Relaxed structures: AuSn2 with Pt on 4 of 8 Au sites and Ga on 2 of 16 Sn sites

The cell and atoms relaxed within their starting symmetry. The learned potential PET-MAD chose the sites of any additives.

The crystal (Au4Ga2Pt4Sn14), relaxed in r2SCAN:
{"group": "Pc", "cell": {"a": 6.962, "b": 12.086, "c": 6.608, "beta": 90.56}, "sites": [["Au", "2a", 0.1058, 0.1269, 0.0025], ["Au", "2a", 0.8966, 0.3736, 0.0138], ["Ga", "2a", 0.2553, 0.1764, 0.3678], ["Pt", "2a", 0.3989, 0.3594, 0.4884], ["Pt", "2a", 0.5909, 0.1378, 0.5077], ["Sn", "2a", 0.0476, 0.4248, 0.3881], ["Sn", "2a", 0.2566, 0.3187, 0.8533], ["Sn", "2a", 0.4767, 0.0632, 0.8715], ["Sn", "2a", 0.5176, 0.4346, 0.1261], ["Sn", "2a", 0.7409, 0.1773, 0.1464], ["Sn", "2a", 0.7527, 0.327, 0.6363], ["Sn", "2a", 0.9605, 0.0792, 0.5981]]}
